Relaxed structures from a DFT study of one Au atom on free-standing monolayer 1T-HfS2 with one S vacancy in the upper face

They can include metastable forms and reference structures, such as a clean host or a free molecule. Learned potentials proposed many of the starting structures, and made any amorphous part.

A slab (AuHf16S31, net moment 1 μB), relaxed in r2SCAN+rVV10:
48
Lattice="14.5334 0 0 -7.2667 12.5863 0 0 0 17" pbc="T T F"
Au 7.27 10.254 5.941
S 7.266 7.921 7.808
S -5.338 11.749 7.913
S 5.338 11.748 7.914
S 3.805 2.255 7.992
S 10.726 2.255 7.992
S -3.618 8.404 8.022
S 3.617 8.404 8.023
S 5.45 5.21 8.142
S 9.081 5.21 8.141
S -1.833 5.263 8.134
S 1.83 5.263 8.134
S -0.001 8.434 8.061
S -1.775 11.638 8.064
S 1.773 11.637 8.065
S -0.001 2.075 8.157
S 7.266 2.175 8.166
Hf 7.266 10.276 8.537
Hf 2.099 1.253 9.262
Hf 12.433 1.253 9.263
Hf -3.643 10.535 9.405
Hf 3.641 10.535 9.406
Hf -1.828 7.395 9.494
Hf 1.826 7.395 9.495
Hf 5.461 7.378 9.498
Hf 9.071 7.377 9.497
Hf -0.001 10.52 9.491
Hf 5.522 1.083 9.598
Hf 9.009 1.082 9.598
Hf -0.001 4.247 9.562
Hf 3.68 4.322 9.641
Hf 10.852 4.322 9.641
Hf 7.265 4.255 9.664
S 5.674 9.629 10.55
S 8.86 9.628 10.55
S 3.551 0.051 10.881
S 10.98 0.052 10.882
S 1.822 3.095 10.931
S 12.709 3.096 10.931
S -1.866 9.52 10.904
S 1.864 9.52 10.905
S -3.647 6.39 11.017
S -0.001 6.352 10.956
S 3.645 6.39 11.017
S 7.266 6.389 11.012
S 7.266 0.007 11.052
S 5.448 3.173 11.059
S 9.083 3.174 11.059

A slab (AuHf16S31, net moment 1 μB), relaxed in r2SCAN+rVV10:
48
Lattice="14.5334 0 0 -7.2667 12.5863 0 0 0 17" pbc="T T F"
Au 12.466 1.191 5.938
S 10.447 2.359 7.809
S 0.193 2.116 7.912
S 5.531 11.361 7.912
S 3.811 2.195 7.993
S -1.843 5.28 8.024
S 7.272 8.188 7.993
S 1.773 11.543 8.023
S 7.191 2.142 8.144
S 1.88 5.259 8.066
S 9.007 5.287 8.144
S 3.652 8.329 8.065
S -3.669 8.395 8.136
S -0.007 8.395 8.064
S -1.838 11.566 8.136
S 5.472 5.231 8.168
S -5.513 11.574 8.156
Hf 12.485 1.182 8.536
Hf 2.089 1.218 9.262
Hf 7.257 10.168 9.261
Hf -0.008 4.191 9.405
Hf 3.634 10.498 9.404
Hf 9.073 1.066 9.498
Hf 10.88 4.196 9.498
Hf -1.821 7.334 9.499
Hf 1.798 7.352 9.496
Hf 0.006 10.497 9.498
Hf 5.537 1.052 9.643
Hf 3.654 4.269 9.6
Hf 5.397 7.288 9.599
Hf 9.124 7.265 9.644
Hf -3.633 10.488 9.564
Hf 7.273 4.192 9.666
S 11.13 0.125 10.549
S 12.723 2.884 10.55
S 3.546 0.057 10.932
S 1.774 3.076 10.882
S 0.001 6.236 10.908
S 1.867 9.468 10.907
S 5.49 9.512 10.881
S 8.99 9.487 10.932
S 9.122 3.124 11.012
S -3.6 6.259 11.019
S -1.81 9.437 10.96
S 0.046 12.574 11.019
S 5.427 3.158 11.062
S 3.595 6.315 11.055
S 7.244 6.308 11.061

A slab (AuHf16S31, net moment 1 μB), relaxed in r2SCAN+rVV10:
48
Lattice="14.5334 0 0 -7.2667 12.5863 0 0 0 17" pbc="T T F"
Au -0.005 2.66 5.925
S 3.732 2.182 8.029
S 10.795 2.182 8.03
S 7.264 8.212 8.001
S -0.003 2.05 8.133
S -3.644 8.371 8.146
S -0.003 8.384 8.138
S 3.638 8.372 8.147
S -1.818 11.544 8.147
S 1.811 11.544 8.148
S 7.264 2.105 8.161
S -1.814 5.234 8.162
S 1.807 5.234 8.162
S 5.465 5.226 8.172
S 9.063 5.226 8.172
S -5.507 11.572 8.158
S 5.502 11.572 8.159
Hf 7.264 10.189 9.284
Hf 2.038 1.158 9.361
Hf 12.489 1.159 9.362
Hf 5.5 1.033 9.616
Hf 9.027 1.033 9.616
Hf -0.003 4.181 9.622
Hf 3.642 4.223 9.609
Hf 10.885 4.223 9.609
Hf -1.81 7.327 9.574
Hf 1.804 7.327 9.574
Hf 5.406 7.267 9.623
Hf 9.121 7.267 9.623
Hf -3.634 10.472 9.565
Hf -0.003 10.474 9.576
Hf 3.628 10.472 9.566
Hf 7.264 4.182 9.659
S 5.535 9.477 10.943
S 8.992 9.476 10.943
S 3.551 0.019 10.974
S 10.976 0.019 10.975
S 1.825 3.071 10.978
S 12.702 3.071 10.978
S -1.836 9.441 11.012
S 1.829 9.441 11.012
S 5.434 3.123 11.054
S 9.093 3.123 11.054
S -3.618 6.296 11.075
S -0.003 6.278 11.051
S 3.612 6.296 11.075
S 7.264 6.292 11.063
S -0.003 12.564 11.072

A slab (AuHf16S31, net moment 1 μB), relaxed in r2SCAN+rVV10:
48
Lattice="14.5334 0 0 -7.2667 12.5863 0 0 0 17" pbc="T T F"
S -0.002 2.105 6.99
S 3.712 2.145 6.989
S 10.817 2.146 6.99
S 7.265 8.299 6.991
S -0.002 8.392 7.035
S -5.447 11.535 6.991
S 5.443 11.535 6.991
S 7.264 2.111 7.106
S -1.84 5.245 7.059
S 1.835 5.245 7.058
S 5.46 5.239 7.105
S 9.07 5.24 7.107
S -3.647 8.375 7.06
S 3.642 8.375 7.059
S -1.81 11.557 7.06
S 1.805 11.557 7.06
Hf 1.92 1.111 8.299
Hf 12.609 1.112 8.299
Hf 7.265 10.368 8.3
Hf 5.473 1.042 8.533
Hf 9.054 1.042 8.532
Hf 0 4.205 8.454
Hf 3.639 4.224 8.53
Hf 10.892 4.223 8.531
Hf -1.812 7.348 8.49
Hf 1.807 7.349 8.489
Hf 5.428 7.324 8.531
Hf 9.1 7.322 8.534
Hf -3.629 10.485 8.455
Hf -0.001 10.481 8.489
Hf 3.627 10.487 8.455
Hf 7.265 4.195 8.59
S 3.563 0.015 9.885
S 10.965 0.015 9.886
S 1.792 3.083 9.884
S 12.737 3.083 9.885
S -0.002 6.274 9.918
S -1.836 9.451 9.919
S 1.832 9.451 9.918
S 5.493 9.492 9.886
S 9.036 9.493 9.886
Au 14.531 0.002 10.011
S 5.431 3.14 9.975
S 9.097 3.139 9.976
S -3.62 6.303 9.983
S 3.616 6.303 9.981
S 7.264 6.313 9.976
S -0.002 12.569 9.983

A slab (AuHf16S31, net moment 1 μB), relaxed in r2SCAN+rVV10:
48
Lattice="14.5334 0 0 -7.2667 12.5863 0 0 0 17" pbc="T T F"
S -0.006 2.404 6.86
S -5.188 11.385 6.866
S 5.183 11.387 6.858
S 3.81 2.202 7.02
S 10.717 2.203 7.017
S 7.265 8.184 7.019
S 7.265 2.141 7.209
S 5.483 5.225 7.21
S 9.045 5.225 7.208
S -1.878 5.317 7.194
S 1.875 5.316 7.192
S -3.603 8.305 7.195
S 3.6 8.305 7.193
S -0.003 8.392 7.248
S -1.728 11.555 7.194
S 1.723 11.554 7.194
Au 14.53 0.002 7.523
Hf 2.11 1.218 8.383
Hf 12.419 1.222 8.38
Hf 7.267 10.149 8.381
Hf -0.002 4.218 8.478
Hf -3.615 10.478 8.483
Hf 3.614 10.479 8.477
Hf 9.009 1.05 8.636
Hf 5.52 1.05 8.639
Hf 3.667 4.258 8.639
Hf 10.861 4.26 8.636
Hf 5.412 7.281 8.639
Hf 9.117 7.281 8.638
Hf 7.263 4.197 8.735
Hf -1.802 7.353 8.701
Hf 1.797 7.353 8.7
Hf -0.002 10.471 8.702
S 3.559 0.017 9.947
S 10.97 0.017 9.944
S 1.791 3.076 9.945
S 12.736 3.077 9.944
S 5.498 9.496 9.945
S 9.03 9.495 9.946
S 7.265 0.022 10.142
S 5.429 3.138 10.103
S 9.099 3.137 10.099
S -0.002 6.237 10.081
S 3.648 6.285 10.142
S 7.263 6.315 10.102
S 10.879 6.283 10.141
S -1.868 9.469 10.083
S 1.865 9.469 10.08

A slab (Hf16S31), relaxed in r2SCAN+rVV10:
47
Lattice="14.5334 0 0 -7.2667 12.5863 0 0 0 17" pbc="T T F"
S 3.788 2.227 6.938
S 10.743 2.227 6.938
S 7.266 8.251 6.939
S -0.001 2.067 7.123
S 7.265 2.16 7.129
S -1.828 5.288 7.109
S 1.825 5.288 7.109
S 5.468 5.273 7.129
S 9.063 5.273 7.129
S -3.636 8.42 7.109
S -0.001 8.431 7.087
S 3.633 8.42 7.109
S -5.512 11.612 7.123
S -1.809 11.584 7.109
S 1.807 11.584 7.109
S 5.51 11.612 7.123
Hf 2.089 1.246 8.251
Hf 12.442 1.246 8.251
Hf 7.265 10.213 8.252
Hf -0.001 4.241 8.525
Hf -1.814 7.384 8.533
Hf 1.812 7.384 8.533
Hf -3.629 10.525 8.525
Hf -0.001 10.524 8.533
Hf 3.627 10.525 8.525
Hf 5.521 1.085 8.578
Hf 9.009 1.085 8.578
Hf 7.265 4.235 8.62
Hf 3.665 4.3 8.578
Hf 10.866 4.3 8.578
Hf 5.409 7.321 8.578
Hf 9.122 7.321 8.578
S 3.556 0.083 9.895
S 10.975 0.083 9.895
S 1.815 3.098 9.895
S 12.716 3.098 9.895
S 5.525 9.524 9.895
S 9.006 9.524 9.895
S 5.44 3.182 10.014
S 9.09 3.182 10.014
S -0.001 6.31 9.975
S 7.265 6.343 10.014
S -1.838 9.491 9.975
S 1.835 9.491 9.975
S 7.265 0.029 10.062
S -3.625 6.338 10.062
S 3.623 6.338 10.062
